Relaxed structures from a DFT study of these cases:
- a single Mo adatom on bare GaAs(110)
- a 2-atom Mo cluster on bare GaAs(110)
- a 3-atom Mo cluster on bare GaAs(110)

They can include metastable forms and reference structures, such as a clean host or a free molecule. Learned potentials proposed many of the starting structures, and made any amorphous part.

A slab (As30Ga30Mo, net moment 2 μB), relaxed in r2SCAN+rVV10 with the first 24 atoms held:
61
Lattice="11.9803 0 0 0 11.2952 0 0 0 27" pbc="T T F"
As 1.997 1.584 2
As 5.99 1.584 2
As 9.984 1.584 2
As 1.997 7.231 2
As 5.99 7.231 2
As 9.984 7.231 2
Ga 0 0.396 2.671
Ga 3.993 0.396 2.671
Ga 7.987 0.396 2.671
Ga 0 6.044 2.671
Ga 3.993 6.044 2.671
Ga 7.987 6.044 2.671
Ga 1.997 2.787 4.159
Ga 5.99 2.787 4.159
Ga 9.984 2.787 4.159
As 0 4.21 4.238
As 3.993 4.21 4.238
As 7.987 4.21 4.238
Ga 1.997 8.434 4.159
Ga 5.99 8.434 4.159
Ga 9.984 8.434 4.159
As 0 9.858 4.238
As 3.993 9.858 4.238
As 7.987 9.858 4.238
As 9.986 6.94 6.106
Ga 3.997 0.009 6.245
Ga 8.008 0.027 6.228
Ga 11.974 0.022 6.225
As 9.99 1.454 6.227
Ga 7.927 5.603 6.246
As 2.005 7.09 6.246
As 1.994 1.448 6.252
As 5.999 1.443 6.253
Ga 0.056 5.595 6.25
Ga 3.994 5.635 6.252
As 5.983 7.098 6.25
Ga 9.991 8.363 8.005
As 4.01 9.882 8.25
As 8.065 9.905 8.206
As 11.94 9.87 8.185
Ga 9.958 2.728 8.337
As 3.982 4.194 8.25
As 7.985 4.213 8.27
As 11.94 4.214 8.28
Ga 1.986 8.475 8.303
Ga 6.043 8.479 8.322
Ga 1.962 2.773 8.36
Ga 5.995 2.76 8.363
Ga 0.036 6.128 9.757
Ga 3.98 6.059 9.781
Ga 7.907 6.106 9.767
Ga 3.942 0.397 9.864
Ga 0.002 0.212 10.132
Mo 9.819 10.037 10.174
As 9.951 7.328 10.322
As 9.899 1.5 10.425
Ga 7.732 0.095 10.486
As 1.951 1.572 10.517
As 2.008 7.291 10.478
As 5.952 7.288 10.49
As 5.882 1.641 10.553

A slab (As30Ga30Mo, net moment 4 μB), relaxed in r2SCAN+rVV10 with the first 24 atoms held:
61
Lattice="11.9803 0 0 0 11.2952 0 0 0 27" pbc="T T F"
As 1.997 1.584 2
As 5.99 1.584 2
As 9.984 1.584 2
As 1.997 7.231 2
As 5.99 7.231 2
As 9.984 7.231 2
Ga 0 0.396 2.671
Ga 3.993 0.396 2.671
Ga 7.987 0.396 2.671
Ga 0 6.044 2.671
Ga 3.993 6.044 2.671
Ga 7.987 6.044 2.671
Ga 1.997 2.787 4.159
Ga 5.99 2.787 4.159
Ga 9.984 2.787 4.159
As 0 4.21 4.238
As 3.993 4.21 4.238
As 7.987 4.21 4.238
Ga 1.997 8.434 4.159
Ga 5.99 8.434 4.159
Ga 9.984 8.434 4.159
As 0 9.858 4.238
As 3.993 9.858 4.238
As 7.987 9.858 4.238
As 9.991 6.96 6.118
Ga 3.992 0.009 6.243
Ga 7.989 0.012 6.233
Ga 11.976 0.025 6.234
As 5.994 1.444 6.249
As 9.98 1.442 6.224
Ga 0.054 5.603 6.248
Ga 3.997 5.634 6.244
As 2.006 7.088 6.242
As 5.981 7.079 6.236
As 1.994 1.452 6.251
Ga 7.941 5.597 6.254
Ga 9.921 8.363 8.036
As 4.019 4.203 8.246
As 3.988 9.876 8.244
As 7.978 9.897 8.207
As 11.951 9.89 8.229
Ga 9.993 2.714 8.335
Ga 1.995 2.808 8.336
As 8.014 4.204 8.283
As 11.957 4.222 8.274
Ga 1.979 8.455 8.312
Ga 6.004 8.452 8.296
Ga 6.023 2.749 8.365
Ga 3.995 0.397 9.848
Ga 0.032 6.125 9.771
Ga 3.993 6.054 9.791
Ga 7.936 6.112 9.774
Ga 0.092 0.358 10.075
Mo 9.882 10.115 10.104
As 9.967 7.34 10.343
Ga 7.731 0.02 10.55
As 9.953 1.512 10.455
As 2.048 1.638 10.515
As 2.016 7.277 10.486
As 5.963 7.285 10.48
As 5.923 1.63 10.562

A slab (As30Ga30Mo, net moment 2 μB), relaxed in r2SCAN+rVV10 with the first 24 atoms held:
61
Lattice="11.9803 0 0 0 11.2952 0 0 0 27" pbc="T T F"
As 1.997 1.584 2
As 5.99 1.584 2
As 9.984 1.584 2
As 1.997 7.231 2
As 5.99 7.231 2
As 9.984 7.231 2
Ga 0 0.396 2.671
Ga 3.993 0.396 2.671
Ga 7.987 0.396 2.671
Ga 0 6.044 2.671
Ga 3.993 6.044 2.671
Ga 7.987 6.044 2.671
Ga 1.997 2.787 4.159
Ga 5.99 2.787 4.159
Ga 9.984 2.787 4.159
As 0 4.21 4.238
As 3.993 4.21 4.238
As 7.987 4.21 4.238
Ga 1.997 8.434 4.159
Ga 5.99 8.434 4.159
Ga 9.984 8.434 4.159
As 0 9.858 4.238
As 3.993 9.858 4.238
As 7.987 9.858 4.238
As 9.984 1.295 6.107
As 2.002 1.44 6.244
As 5.981 1.45 6.249
Ga 3.994 5.656 6.245
Ga 8.006 5.676 6.227
Ga 11.975 5.669 6.225
As 9.989 7.1 6.227
Ga 0.052 11.245 6.249
Ga 7.927 11.251 6.247
As 1.993 7.097 6.253
As 5.996 7.091 6.253
Ga 3.992 11.284 6.251
Ga 9.983 2.717 8.008
As 11.938 4.226 8.191
As 8.051 4.252 8.201
Ga 1.983 2.825 8.304
Ga 6.033 2.829 8.321
As 4.003 4.236 8.252
Ga 9.963 8.377 8.338
As 3.985 9.844 8.251
As 7.987 9.861 8.274
As 11.942 9.865 8.281
Ga 1.964 8.425 8.359
Ga 5.996 8.407 8.364
Ga 3.982 0.413 9.783
Ga 0.036 0.485 9.759
Ga 7.914 0.462 9.769
Ga 3.937 6.048 9.864
Ga 0.007 5.862 10.132
Mo 9.809 4.405 10.164
As 9.954 1.687 10.324
As 9.887 7.131 10.414
As 2.01 1.642 10.482
As 5.955 1.641 10.491
Ga 7.706 5.719 10.496
As 1.949 7.226 10.517
As 5.878 7.289 10.556

A slab (As30Ga30Mo, net moment 2 μB), relaxed in PBEsol with the first 24 atoms held:
61
Lattice="11.9803 0 0 0 11.2952 0 0 0 27" pbc="T T F"
As 1.997 1.584 2
As 5.99 1.584 2
As 9.984 1.584 2
As 1.997 7.231 2
As 5.99 7.231 2
As 9.984 7.231 2
Ga 0 0.396 2.671
Ga 3.993 0.396 2.671
Ga 7.987 0.396 2.671
Ga 0 6.044 2.671
Ga 3.993 6.044 2.671
Ga 7.987 6.044 2.671
Ga 1.997 2.787 4.159
Ga 5.99 2.787 4.159
Ga 9.984 2.787 4.159
As 0 4.21 4.238
As 3.993 4.21 4.238
As 7.987 4.21 4.238
Ga 1.997 8.434 4.159
Ga 5.99 8.434 4.159
Ga 9.984 8.434 4.159
As 0 9.858 4.238
As 3.993 9.858 4.238
As 7.987 9.858 4.238
As 9.978 6.917 6.097
Ga 3.993 0.014 6.247
Ga 8.008 0.045 6.213
Ga 11.969 0.037 6.216
As 9.989 1.47 6.238
As 1.993 1.459 6.261
As 5.994 1.454 6.259
Ga 0.059 5.589 6.258
Ga 3.991 5.635 6.261
Ga 7.909 5.594 6.257
As 2.001 7.092 6.251
As 5.979 7.106 6.257
Ga 9.998 8.338 7.995
As 4.01 9.879 8.248
As 8.094 9.913 8.184
As 11.923 9.863 8.169
As 3.99 4.194 8.272
As 7.987 4.215 8.295
As 11.94 4.218 8.301
Ga 1.985 8.474 8.315
Ga 6.061 8.494 8.329
Ga 6 2.747 8.39
Ga 9.961 2.723 8.373
Ga 1.963 2.773 8.381
Ga 0.045 6.168 9.747
Ga 3.991 6.091 9.777
Ga 7.91 6.145 9.762
Ga 3.936 0.396 9.86
Ga 11.968 0.198 10.108
Mo 9.857 10.006 10.109
Ga 7.738 0.021 10.445
As 9.871 1.458 10.447
As 9.958 7.378 10.353
As 1.933 1.56 10.536
As 2.019 7.318 10.505
As 5.958 7.328 10.512
As 5.903 1.603 10.572

A slab (As30Ga30Mo, net moment 2 μB), relaxed in rev-vdW-DF2 with the first 24 atoms held:
61
Lattice="11.9803 0 0 0 11.2952 0 0 0 27" pbc="T T F"
As 1.997 1.584 2
As 5.99 1.584 2
As 9.984 1.584 2
As 1.997 7.231 2
As 5.99 7.231 2
As 9.984 7.231 2
Ga 0 0.396 2.671
Ga 3.993 0.396 2.671
Ga 7.987 0.396 2.671
Ga 0 6.044 2.671
Ga 3.993 6.044 2.671
Ga 7.987 6.044 2.671
Ga 1.997 2.787 4.159
Ga 5.99 2.787 4.159
Ga 9.984 2.787 4.159
As 0 4.21 4.238
As 3.993 4.21 4.238
As 7.987 4.21 4.238
Ga 1.997 8.434 4.159
Ga 5.99 8.434 4.159
Ga 9.984 8.434 4.159
As 0 9.858 4.238
As 3.993 9.858 4.238
As 7.987 9.858 4.238
As 9.983 6.931 6.142
Ga 3.991 0.002 6.286
Ga 8.012 0.024 6.255
Ga 11.963 0.015 6.263
As 1.989 1.459 6.298
As 5.996 1.454 6.299
As 9.988 1.477 6.276
Ga 0.065 5.582 6.295
Ga 3.996 5.632 6.297
Ga 7.919 5.582 6.296
As 2.003 7.106 6.296
As 5.986 7.114 6.297
Ga 9.964 8.325 8.096
As 3.998 4.198 8.332
As 4.004 9.893 8.332
As 8.077 9.938 8.286
As 11.901 9.882 8.265
As 7.996 4.212 8.364
As 11.946 4.219 8.364
Ga 1.966 8.471 8.409
Ga 6.049 8.475 8.415
Ga 6.009 2.728 8.47
Ga 9.974 2.696 8.456
Ga 1.971 2.762 8.452
Ga 0.046 6.135 9.891
Ga 3.986 6.063 9.912
Ga 7.91 6.112 9.907
Ga 3.942 0.394 10.007
Mo 9.839 10.042 10.237
Ga 0.025 0.173 10.292
As 9.957 7.373 10.488
As 9.867 1.452 10.568
As 2.017 7.325 10.644
As 5.953 7.332 10.646
As 1.945 1.609 10.668
As 5.897 1.653 10.72
Ga 7.675 11.262 10.682

A slab (As30Ga30Mo2), relaxed in r2SCAN+rVV10 with the first 24 atoms held:
62
Lattice="11.9803 0 0 0 11.2952 0 0 0 27" pbc="T T F"
As 1.997 1.584 2
As 5.99 1.584 2
As 9.984 1.584 2
As 1.997 7.231 2
As 5.99 7.231 2
As 9.984 7.231 2
Ga 0 0.396 2.671
Ga 3.993 0.396 2.671
Ga 7.987 0.396 2.671
Ga 0 6.044 2.671
Ga 3.993 6.044 2.671
Ga 7.987 6.044 2.671
Ga 1.997 2.787 4.159
Ga 5.99 2.787 4.159
Ga 9.984 2.787 4.159
As 0 4.21 4.238
As 3.993 4.21 4.238
As 7.987 4.21 4.238
Ga 1.997 8.434 4.159
Ga 5.99 8.434 4.159
Ga 9.984 8.434 4.159
As 0 9.858 4.238
As 3.993 9.858 4.238
As 7.987 9.858 4.238
As 1.995 6.974 6.143
Ga 4.042 0.03 6.197
Ga 7.985 0.033 6.245
Ga 11.933 0.032 6.183
As 5.999 7.071 6.245
As 9.987 7.083 6.249
As 1.998 1.428 6.264
As 5.998 1.487 6.28
As 9.977 1.487 6.273
Ga 4.023 5.597 6.261
Ga 8 5.629 6.252
Ga 11.954 5.594 6.261
Ga 1.962 8.344 8.107
As 4.039 9.805 8.084
As 11.926 9.89 8.127
As 0.056 4.222 8.316
As 3.957 4.226 8.312
As 8 4.21 8.265
Ga 6.047 8.438 8.307
Ga 9.935 8.48 8.306
As 7.973 9.957 8.282
Ga 5.973 2.796 8.421
Ga 10.024 2.785 8.417
Ga 2.014 2.677 8.462
Mo 2.052 11.049 8.865
Ga 4.039 6.137 9.819
Ga 7.991 6.06 9.808
Ga 11.935 6.142 9.811
Ga 7.971 0.474 9.925
As 1.999 7.381 10.402
As 6.022 7.308 10.505
As 9.957 7.321 10.486
Ga 11.904 0.281 10.618
Ga 4.041 0.439 10.602
As 6.059 1.745 10.647
As 9.936 1.683 10.615
As 1.937 1.809 10.813
Mo 2.04 10.154 10.827

A slab (As30Ga30Mo2), relaxed in r2SCAN+rVV10 with the first 24 atoms held:
62
Lattice="11.9803 0 0 0 11.2952 0 0 0 27" pbc="T T F"
As 1.997 1.584 2
As 5.99 1.584 2
As 9.984 1.584 2
As 1.997 7.231 2
As 5.99 7.231 2
As 9.984 7.231 2
Ga 0 0.396 2.671
Ga 3.993 0.396 2.671
Ga 7.987 0.396 2.671
Ga 0 6.044 2.671
Ga 3.993 6.044 2.671
Ga 7.987 6.044 2.671
Ga 1.997 2.787 4.159
Ga 5.99 2.787 4.159
Ga 9.984 2.787 4.159
As 0 4.21 4.238
As 3.993 4.21 4.238
As 7.987 4.21 4.238
Ga 1.997 8.434 4.159
Ga 5.99 8.434 4.159
Ga 9.984 8.434 4.159
As 0 9.858 4.238
As 3.993 9.858 4.238
As 7.987 9.858 4.238
Ga 3.978 0.002 6.234
Ga 7.962 0.016 6.247
Ga 11.94 0.121 6.162
As 2.005 1.459 6.237
As 9.934 1.488 6.197
Ga 0.043 5.628 6.234
As 2.048 7.026 6.205
As 9.96 6.977 6.18
As 5.968 1.454 6.265
Ga 7.972 5.54 6.289
Ga 4.03 5.575 6.281
As 6.01 7.047 6.253
As 11.946 9.786 7.938
Ga 9.904 8.369 8.143
As 0.106 4.22 8.232
Ga 2.003 8.363 8.231
As 3.98 9.852 8.22
Ga 10.166 2.709 8.343
As 8.079 4.1 8.338
As 4.005 4.207 8.349
Ga 6.024 8.485 8.267
As 7.996 9.939 8.273
Ga 2.032 2.68 8.405
Ga 6.008 2.733 8.411
Ga 3.885 0.371 9.847
Ga 10.959 0.868 9.759
Ga 0.106 6.051 9.783
Ga 7.96 6.056 9.752
Ga 4.029 6.172 9.799
Mo 1.081 9.962 10.188
Ga 7.87 0.101 10.314
Mo 10.855 9.699 10.315
As 10.053 7.164 10.424
As 1.675 1.224 10.458
As 6.043 7.325 10.464
As 5.88 1.533 10.565
As 1.999 7.323 10.566
As 9.735 0.128 11.829

A slab (As30Ga30Mo2, net moment 2 μB), relaxed in r2SCAN+rVV10 with the first 24 atoms held:
62
Lattice="11.9803 0 0 0 11.2952 0 0 0 27" pbc="T T F"
As 1.997 1.584 2
As 5.99 1.584 2
As 9.984 1.584 2
As 1.997 7.231 2
As 5.99 7.231 2
As 9.984 7.231 2
Ga 0 0.396 2.671
Ga 3.993 0.396 2.671
Ga 7.987 0.396 2.671
Ga 0 6.044 2.671
Ga 3.993 6.044 2.671
Ga 7.987 6.044 2.671
Ga 1.997 2.787 4.159
Ga 5.99 2.787 4.159
Ga 9.984 2.787 4.159
As 0 4.21 4.238
As 3.993 4.21 4.238
As 7.987 4.21 4.238
Ga 1.997 8.434 4.159
Ga 5.99 8.434 4.159
Ga 9.984 8.434 4.159
As 0 9.858 4.238
As 3.993 9.858 4.238
As 7.987 9.858 4.238
Ga 3.989 0 6.231
As 1.992 1.435 6.239
As 5.99 1.424 6.236
Ga 4.04 5.636 6.218
Ga 11.952 5.641 6.229
Ga 7.978 5.659 6.234
As 2.015 7.001 6.159
Ga 0.012 11.278 6.237
As 9.988 1.419 6.253
As 5.994 7.118 6.252
As 9.972 7.1 6.252
Ga 7.984 11.287 6.251
As 0.008 4.201 8.221
As 3.994 4.186 8.191
As 7.955 4.212 8.219
Ga 2.016 8.362 8.167
As 0.035 9.823 8.183
Ga 2.002 2.744 8.345
Ga 5.965 2.731 8.335
Ga 9.972 2.807 8.306
Ga 5.92 8.489 8.337
Ga 9.986 8.458 8.335
As 7.97 9.902 8.297
As 3.942 9.981 8.275
Ga 4.076 5.972 9.784
Ga 7.968 6.046 9.788
Ga 11.873 6.019 9.786
Mo 1.83 10.9 9.762
Ga 7.947 0.451 9.883
As 2.002 7.091 10.365
Ga 11.633 0.443 10.48
As 5.977 7.253 10.492
As 9.949 7.254 10.505
As 6.045 1.701 10.571
As 2.322 1.855 10.596
As 9.764 1.856 10.595
Ga 4.345 0.001 10.754
Mo 2.575 9.497 11.26

A slab (As30Ga30Mo2), relaxed in PBEsol with the first 24 atoms held:
62
Lattice="11.9803 0 0 0 11.2952 0 0 0 27" pbc="T T F"
As 1.997 1.584 2
As 5.99 1.584 2
As 9.984 1.584 2
As 1.997 7.231 2
As 5.99 7.231 2
As 9.984 7.231 2
Ga 0 0.396 2.671
Ga 3.993 0.396 2.671
Ga 7.987 0.396 2.671
Ga 0 6.044 2.671
Ga 3.993 6.044 2.671
Ga 7.987 6.044 2.671
Ga 1.997 2.787 4.159
Ga 5.99 2.787 4.159
Ga 9.984 2.787 4.159
As 0 4.21 4.238
As 3.993 4.21 4.238
As 7.987 4.21 4.238
Ga 1.997 8.434 4.159
Ga 5.99 8.434 4.159
Ga 9.984 8.434 4.159
As 0 9.858 4.238
As 3.993 9.858 4.238
As 7.987 9.858 4.238
Ga 11.932 0.144 6.149
Ga 3.977 0.011 6.232
Ga 7.956 0.022 6.246
As 2.004 1.47 6.247
As 9.921 1.506 6.207
Ga 0.048 5.62 6.244
As 2.055 7.014 6.197
As 9.962 6.966 6.177
As 5.964 1.467 6.276
Ga 7.965 5.535 6.299
Ga 4.04 5.561 6.295
As 6.01 7.051 6.258
As 11.941 9.776 7.913
Ga 9.882 8.345 8.145
Ga 2.024 8.338 8.221
As 3.978 9.851 8.216
As 0.127 4.229 8.258
Ga 6.029 8.487 8.274
As 8 9.949 8.276
Ga 2.044 2.66 8.44
Ga 6.002 2.732 8.44
Ga 10.173 2.728 8.353
As 8.078 4.103 8.354
As 4.001 4.216 8.38
Ga 10.998 0.844 9.699
Ga 7.959 6.086 9.746
Ga 0.123 6.093 9.788
Ga 4.021 6.25 9.758
Ga 3.871 0.364 9.851
Mo 1.082 9.946 10.127
Ga 7.88 0.115 10.31
Mo 10.838 9.678 10.268
As 1.645 1.176 10.493
As 10.059 7.188 10.456
As 6.048 7.358 10.486
As 5.869 1.526 10.594
As 1.994 7.402 10.608
As 9.783 0.103 11.795

A slab (As30Ga30Mo2), relaxed in rev-vdW-DF2 with the first 24 atoms held:
62
Lattice="11.9803 0 0 0 11.2952 0 0 0 27" pbc="T T F"
As 1.997 1.584 2
As 5.99 1.584 2
As 9.984 1.584 2
As 1.997 7.231 2
As 5.99 7.231 2
As 9.984 7.231 2
Ga 0 0.396 2.671
Ga 3.993 0.396 2.671
Ga 7.987 0.396 2.671
Ga 0 6.044 2.671
Ga 3.993 6.044 2.671
Ga 7.987 6.044 2.671
Ga 1.997 2.787 4.159
Ga 5.99 2.787 4.159
Ga 9.984 2.787 4.159
As 0 4.21 4.238
As 3.993 4.21 4.238
As 7.987 4.21 4.238
Ga 1.997 8.434 4.159
Ga 5.99 8.434 4.159
Ga 9.984 8.434 4.159
As 0 9.858 4.238
As 3.993 9.858 4.238
As 7.987 9.858 4.238
Ga 11.935 0.122 6.201
As 9.926 1.512 6.244
As 9.963 6.977 6.223
Ga 7.962 0.006 6.292
As 2.003 1.475 6.286
As 5.963 1.463 6.313
Ga 7.961 5.532 6.33
Ga 0.05 5.611 6.28
Ga 4.035 5.555 6.331
As 2.053 7.03 6.251
As 6.007 7.062 6.301
Ga 3.972 11.29 6.269
As 11.956 9.777 8.024
Ga 9.892 8.332 8.238
As 0.122 4.223 8.317
Ga 2.025 8.322 8.336
As 3.981 9.857 8.293
Ga 10.15 2.73 8.427
As 8.057 4.109 8.411
As 3.993 4.212 8.441
Ga 6.041 8.481 8.362
As 8.013 9.965 8.373
Ga 2.035 2.63 8.529
Ga 5.992 2.71 8.512
Ga 10.924 0.847 9.831
Ga 0.12 6.04 9.933
Ga 7.943 6.056 9.886
Ga 4.034 6.205 9.906
Ga 3.861 0.35 9.989
Mo 1.074 9.934 10.282
Mo 10.829 9.674 10.407
Ga 7.855 0.095 10.487
As 1.623 1.181 10.641
As 10.053 7.166 10.595
As 6.046 7.377 10.627
As 5.857 1.562 10.728
As 1.999 7.367 10.761
As 9.767 0.07 11.993

A slab (As30Ga30Mo3), relaxed in r2SCAN+rVV10 with the first 24 atoms held:
63
Lattice="11.9803 0 0 0 11.2952 0 0 0 27" pbc="T T F"
As 1.997 1.584 2
As 5.99 1.584 2
As 9.984 1.584 2
As 1.997 7.231 2
As 5.99 7.231 2
As 9.984 7.231 2
Ga 0 0.396 2.671
Ga 3.993 0.396 2.671
Ga 7.987 0.396 2.671
Ga 0 6.044 2.671
Ga 3.993 6.044 2.671
Ga 7.987 6.044 2.671
Ga 1.997 2.787 4.159
Ga 5.99 2.787 4.159
Ga 9.984 2.787 4.159
As 0 4.21 4.238
As 3.993 4.21 4.238
As 7.987 4.21 4.238
Ga 1.997 8.434 4.159
Ga 5.99 8.434 4.159
Ga 9.984 8.434 4.159
As 0 9.858 4.238
As 3.993 9.858 4.238
As 7.987 9.858 4.238
As 6 1.301 6.125
As 2.014 1.405 6.238
As 9.974 1.407 6.234
Ga 0 5.67 6.236
Ga 3.986 5.748 6.153
Ga 8 5.749 6.155
As 1.974 7.14 6.274
As 5.992 7.129 6.262
As 10.009 7.147 6.28
Ga 3.985 11.199 6.276
Ga 8.011 11.195 6.274
Ga 0.003 11.283 6.254
As 3.971 4.31 8.085
As 8.021 4.315 8.095
Ga 10.003 2.849 8.237
Ga 1.981 2.854 8.239
As 0.001 4.297 8.256
As 4.021 9.832 8.347
As 7.957 9.827 8.342
As 0.004 9.919 8.31
Ga 5.995 2.027 8.387
Ga 1.998 8.429 8.44
Ga 5.987 8.315 8.454
Ga 9.985 8.431 8.453
Ga 4.035 0.603 9.624
Ga 7.932 0.59 9.636
Ga 0.014 0.525 9.838
Ga 11.978 6.095 9.916
Mo 4.569 3.137 10.194
Mo 7.42 3.139 10.203
Ga 3.864 5.736 10.173
Ga 8.117 5.736 10.18
As 2.022 1.738 10.481
As 9.956 1.697 10.454
As 5.987 7.086 10.594
As 1.993 7.242 10.573
As 9.984 7.233 10.594
Mo 5.987 4.524 11.403
As 5.987 1.82 11.852

A slab (As30Ga30Mo3), relaxed in r2SCAN+rVV10 with the first 24 atoms held:
63
Lattice="11.9803 0 0 0 11.2952 0 0 0 27" pbc="T T F"
As 1.997 1.584 2
As 5.99 1.584 2
As 9.984 1.584 2
As 1.997 7.231 2
As 5.99 7.231 2
As 9.984 7.231 2
Ga 0 0.396 2.671
Ga 3.993 0.396 2.671
Ga 7.987 0.396 2.671
Ga 0 6.044 2.671
Ga 3.993 6.044 2.671
Ga 7.987 6.044 2.671
Ga 1.997 2.787 4.159
Ga 5.99 2.787 4.159
Ga 9.984 2.787 4.159
As 0 4.21 4.238
As 3.993 4.21 4.238
As 7.987 4.21 4.238
Ga 1.997 8.434 4.159
Ga 5.99 8.434 4.159
Ga 9.984 8.434 4.159
As 0 9.858 4.238
As 3.993 9.858 4.238
As 7.987 9.858 4.238
As 10.005 6.958 6.131
Ga 11.925 0.041 6.219
As 9.948 1.486 6.247
Ga 0.077 5.624 6.221
Ga 4.032 5.611 6.245
Ga 7.944 5.608 6.245
As 2.049 7.063 6.21
As 5.984 7.079 6.232
Ga 3.972 0.003 6.251
Ga 7.988 0.002 6.255
As 1.974 1.446 6.265
As 5.979 1.431 6.254
Ga 9.901 8.314 8.082
As 0.036 4.236 8.228
Ga 1.931 8.479 8.217
As 7.981 9.832 8.209
As 11.918 9.898 8.196
Ga 9.999 2.887 8.324
As 4.017 4.205 8.262
As 7.954 4.222 8.279
Ga 5.968 8.442 8.291
As 3.963 9.896 8.273
Ga 6.02 2.687 8.401
Ga 2.015 2.756 8.397
Ga 11.92 6.08 9.748
Ga 4.002 6.054 9.825
Ga 7.851 6.081 9.817
Ga 4.062 0.424 9.918
Ga 10.166 1.052 9.866
Mo 0.59 0.032 10.193
Mo 10.059 9.893 10.233
As 9.908 7.229 10.425
As 1.923 7.264 10.407
As 5.919 7.329 10.518
Ga 7.847 11.039 10.481
As 6.124 1.48 10.566
As 2.285 1.853 10.659
Mo 0.449 9.445 11.319
As 10.963 11.28 12.202

A slab (As30Ga30Mo3), relaxed in PBEsol with the first 24 atoms held:
63
Lattice="11.9803 0 0 0 11.2952 0 0 0 27" pbc="T T F"
As 1.997 1.584 2
As 5.99 1.584 2
As 9.984 1.584 2
As 1.997 7.231 2
As 5.99 7.231 2
As 9.984 7.231 2
Ga 0 0.396 2.671
Ga 3.993 0.396 2.671
Ga 7.987 0.396 2.671
Ga 0 6.044 2.671
Ga 3.993 6.044 2.671
Ga 7.987 6.044 2.671
Ga 1.997 2.787 4.159
Ga 5.99 2.787 4.159
Ga 9.984 2.787 4.159
As 0 4.21 4.238
As 3.993 4.21 4.238
As 7.987 4.21 4.238
Ga 1.997 8.434 4.159
Ga 5.99 8.434 4.159
Ga 9.984 8.434 4.159
As 0 9.858 4.238
As 3.993 9.858 4.238
As 7.987 9.858 4.238
As 10.014 6.955 6.137
Ga 11.916 0.061 6.207
As 9.93 1.493 6.234
Ga 0.095 5.625 6.227
As 2.062 7.068 6.213
As 5.985 7.077 6.238
Ga 3.969 0.006 6.253
As 5.973 1.44 6.264
As 1.972 1.452 6.271
Ga 4.035 5.599 6.26
Ga 7.944 5.604 6.256
Ga 7.975 11.294 6.256
Ga 9.872 8.278 8.111
As 0.042 4.231 8.234
Ga 1.908 8.483 8.223
As 7.982 9.841 8.229
As 11.93 9.953 8.207
Ga 9.992 2.903 8.291
As 4.007 4.191 8.291
As 7.939 4.226 8.304
Ga 5.971 8.424 8.307
As 3.963 9.883 8.265
Ga 2.007 2.724 8.433
Ga 6.016 2.666 8.438
Ga 10.294 1.012 9.739
Ga 11.877 6.113 9.714
Ga 3.976 6.068 9.836
Ga 7.828 6.11 9.83
Ga 4.093 0.395 9.912
Mo 0.704 0.033 10.192
Mo 10.185 9.861 10.184
As 1.885 7.287 10.417
As 9.882 7.25 10.488
As 5.89 7.351 10.549
Ga 7.938 11.011 10.5
As 6.161 1.438 10.602
As 2.349 1.856 10.722
Mo 0.388 9.411 11.285
As 11.041 0.044 12.145

A slab (As30Ga30Mo3), relaxed in rev-vdW-DF2 with the first 24 atoms held:
63
Lattice="11.9803 0 0 0 11.2952 0 0 0 27" pbc="T T F"
As 1.997 1.584 2
As 5.99 1.584 2
As 9.984 1.584 2
As 1.997 7.231 2
As 5.99 7.231 2
As 9.984 7.231 2
Ga 0 0.396 2.671
Ga 3.993 0.396 2.671
Ga 7.987 0.396 2.671
Ga 0 6.044 2.671
Ga 3.993 6.044 2.671
Ga 7.987 6.044 2.671
Ga 1.997 2.787 4.159
Ga 5.99 2.787 4.159
Ga 9.984 2.787 4.159
As 0 4.21 4.238
As 3.993 4.21 4.238
As 7.987 4.21 4.238
Ga 1.997 8.434 4.159
Ga 5.99 8.434 4.159
Ga 9.984 8.434 4.159
As 0 9.858 4.238
As 3.993 9.858 4.238
As 7.987 9.858 4.238
As 10.011 6.985 6.194
Ga 11.912 0.031 6.263
As 1.968 1.448 6.31
As 5.972 1.439 6.301
As 9.929 1.489 6.258
Ga 0.085 5.624 6.26
Ga 4.037 5.588 6.298
Ga 7.947 5.602 6.29
As 2.061 7.074 6.251
As 5.985 7.089 6.279
Ga 3.968 11.282 6.297
Ga 7.971 11.274 6.298
Ga 9.868 8.306 8.21
Ga 9.983 2.876 8.349
As 0.038 4.224 8.283
Ga 1.924 8.452 8.313
As 7.979 9.881 8.343
As 11.951 9.948 8.317
As 4.014 4.183 8.351
As 7.933 4.224 8.365
Ga 5.981 8.417 8.392
As 3.967 9.893 8.354
Ga 6.021 2.633 8.519
Ga 2.005 2.713 8.503
Ga 10.292 0.996 9.845
Ga 11.887 6.064 9.842
Ga 3.976 6.024 9.977
Ga 7.816 6.072 9.969
Ga 4.085 0.392 10.071
Mo 0.738 0.059 10.321
Mo 10.248 9.848 10.391
As 1.885 7.275 10.55
As 9.887 7.221 10.608
As 6.174 1.454 10.741
As 5.884 7.354 10.681
Ga 7.932 10.942 10.728
As 2.343 1.923 10.854
Mo 0.443 9.451 11.476
As 11.091 0.131 12.315
